Relaxed structures: Cmcm TlI(010) on P-6m2 InSe(0001)

4 cells of TlI(010) on 7 of InSe(0001), with [20-1] along [5-4-10]; the film is strained by +2.1% and +0.4% in the plane and −0.3% along its normal. The learned potential PET-MAD placed the film on the substrate, for up to three pairs of terminations. DFT then relaxed up to 6 Å on each side of the interface, with the rest of the substrate held and the rest of the film rigid, and the same atoms of each slab alone.

The interface (24 I, 56 In, 56 Se and 24 Tl atoms), relaxed in r2SCAN+rVV10:
160
Lattice="-2.013 10.4598 0 -8.0519 -6.9732 0 0 0 64" pbc="T T F"
Se -8.047 -6.966 6.864
Se -6.034 -3.48 6.864
Se -8.047 0.007 6.864
Se -4.021 0.007 6.864
Se -6.034 3.493 6.864
Se -2.008 3.493 6.864
Se -4.021 6.98 6.864
In -8.047 -4.643 8.136
In -6.034 -1.156 8.136
In -2.008 -1.156 8.136
In -8.047 2.331 8.136
In -4.021 2.331 8.136
In -6.034 5.817 8.136
In -2.008 5.817 8.136
In -8.052 -4.649 10.925
In -6.039 -1.162 10.925
In -2.013 -1.162 10.925
In -8.052 2.324 10.925
In -4.026 2.324 10.925
In -6.039 5.811 10.925
In -2.013 5.811 10.925
Se -6.039 -3.487 12.193
Se -8.052 0 12.193
Se -4.026 0 12.193
Se 0 0 12.193
Se -6.039 3.487 12.193
Se -2.013 3.487 12.193
Se -4.026 6.973 12.193
Se -8.052 -2.324 15.315
Se -4.026 -2.324 15.315
Se -6.039 1.162 15.315
Se -2.013 1.162 15.315
Se -8.052 4.649 15.315
Se -4.026 4.649 15.315
Se -2.013 8.135 15.315
In -6.039 -3.487 16.583
In -8.052 0 16.583
In -4.026 0 16.583
In 0 0 16.583
In -6.039 3.487 16.583
In -2.013 3.487 16.583
In -4.026 6.973 16.583
In -6.039 -3.487 19.37
In -8.052 0 19.37
In -4.026 0 19.37
In 0 0 19.37
In -6.039 3.487 19.37
In -2.013 3.487 19.37
In -4.026 6.973 19.37
Se -8.052 -2.324 20.638
Se -4.026 -2.324 20.638
Se -6.039 1.162 20.638
Se -2.013 1.162 20.638
Se -8.052 4.649 20.638
Se -4.026 4.649 20.638
Se -2.013 8.135 20.638
Se -6.039 -3.487 23.76
Se -8.052 0 23.76
Se -4.026 0 23.76
Se 0 0 23.76
Se -6.039 3.487 23.76
Se -2.013 3.487 23.76
Se -4.026 6.973 23.76
In -8.052 -4.649 25.028
In -6.039 -1.162 25.028
In -2.013 -1.162 25.028
In -8.052 2.324 25.028
In -4.026 2.324 25.028
In -6.039 5.811 25.028
In -2.013 5.811 25.028
In -8.052 -4.649 27.816
In -6.039 -1.162 27.816
In -2.013 -1.162 27.816
In -8.052 2.324 27.816
In -4.026 2.324 27.816
In -6.039 5.811 27.816
In -2.013 5.811 27.816
Se -6.039 -3.487 29.084
Se -8.052 0 29.084
Se -4.026 0 29.084
Se 0 0 29.084
Se -6.039 3.487 29.084
Se -2.013 3.487 29.084
Se -4.026 6.973 29.084
Se -8.052 -2.324 32.205
Se -4.026 -2.324 32.205
Se -6.039 1.162 32.205
Se -2.013 1.162 32.205
Se -8.052 4.649 32.205
Se -4.026 4.649 32.205
Se -2.013 8.135 32.205
In -6.039 -3.485 33.48
In -8.055 -0.001 33.47
In -4.026 0.002 33.474
In -10.062 3.486 33.48
In -6.042 3.487 33.462
In -2.012 3.486 33.475
In -4.025 6.973 33.47
In -6.05 3.496 36.241
In -6.037 -3.486 36.276
In -8.06 0 36.259
In -4.021 0.009 36.267
In -10.046 3.474 36.276
In -2.002 3.484 36.27
In -4.013 6.973 36.254
Se -4.01 -2.318 37.52
Se -6.049 1.172 37.52
Se -1.996 1.154 37.536
Se -4.036 4.638 37.514
Se -8.042 4.656 37.546
Se -8.048 -2.32 37.552
Se -2.014 8.124 37.55
Tl -2.25 -1.814 40.676
Tl -7.317 -0.115 40.686
Tl -0.745 2.54 40.679
Tl -5.816 4.253 40.684
I -5.548 -3.158 40.99
I -4.028 1.217 40.98
I -9.067 2.956 40.992
I -2.514 5.589 40.98
I -2.265 -1.83 43.943
I -0.755 2.529 43.948
I -5.784 4.273 43.948
I -7.294 -0.084 43.951
Tl -5.536 -3.139 44.298
Tl -4.023 1.221 44.287
Tl -9.059 2.965 44.302
Tl -2.514 5.582 44.29
Tl -8.05 -2.265 47.008
Tl -1.508 0.35 47.008
Tl -6.541 2.093 47.008
Tl -5.031 6.451 47.008
I -6.285 -5.314 47.372
I -4.776 -0.956 47.372
I -3.266 3.403 47.372
I -1.756 7.761 47.372
I -8.047 -2.263 50.328
I -1.505 0.352 50.328
I -6.538 2.095 50.328
I -5.028 6.454 50.328
Tl -6.288 -5.314 50.691
Tl -4.779 -0.956 50.691
Tl -3.269 3.402 50.691
Tl -1.759 7.76 50.691
Tl -2.268 -1.825 53.448
Tl -7.301 -0.082 53.448
Tl -0.759 2.533 53.448
Tl -5.791 4.277 53.448
I -5.531 -3.129 53.768
I -4.022 1.229 53.768
I -9.054 2.973 53.768
I -2.512 5.587 53.768
I -2.269 -1.824 56.756
I -7.301 -0.081 56.756
I -0.759 2.534 56.756
I -5.792 4.277 56.756
Tl -5.539 -3.136 57.078
Tl -4.029 1.222 57.078
Tl -9.062 2.965 57.078
Tl -2.519 5.58 57.078

The strained slab of Cmcm TlI(010) alone (24 I and 24 Tl atoms), relaxed in r2SCAN+rVV10:
48
Lattice="-2.013 10.4598 0 -8.0519 -6.9732 0 0 0 30.24" pbc="T T F"
Tl -2.246 -1.818 6.95
Tl -7.277 -0.075 6.946
Tl -0.736 2.54 6.946
Tl -5.769 4.283 6.946
I -5.518 -3.124 7.212
I -4.008 1.235 7.212
I -9.039 2.977 7.213
I -2.497 5.592 7.213
I -2.246 -1.819 10.204
I -7.277 -0.076 10.201
I -0.734 2.539 10.201
I -5.77 4.283 10.201
Tl -5.517 -3.126 10.518
Tl -4.007 1.233 10.518
Tl -9.041 2.974 10.519
Tl -2.498 5.589 10.519
Tl -8.033 -2.259 13.273
Tl -1.491 0.356 13.273
Tl -6.523 2.099 13.273
Tl -5.014 6.457 13.273
I -6.268 -5.308 13.637
I -4.758 -0.95 13.637
I -3.249 3.409 13.637
I -1.739 7.767 13.637
I -8.03 -2.257 16.593
I -1.488 0.358 16.593
I -6.521 2.101 16.593
I -5.011 6.46 16.593
Tl -6.271 -5.309 16.955
Tl -4.761 -0.95 16.955
Tl -3.252 3.408 16.955
Tl -1.742 7.766 16.955
Tl -2.251 -1.819 19.712
Tl -7.284 -0.076 19.712
Tl -0.742 2.539 19.712
Tl -5.774 4.283 19.712
I -5.514 -3.123 20.033
I -4.004 1.235 20.033
I -9.037 2.978 20.033
I -2.495 5.593 20.033
I -2.252 -1.818 23.021
I -7.284 -0.075 23.021
I -0.742 2.54 23.021
I -5.774 4.283 23.021
Tl -5.522 -3.13 23.342
Tl -4.012 1.228 23.342
Tl -9.044 2.971 23.342
Tl -2.502 5.586 23.342
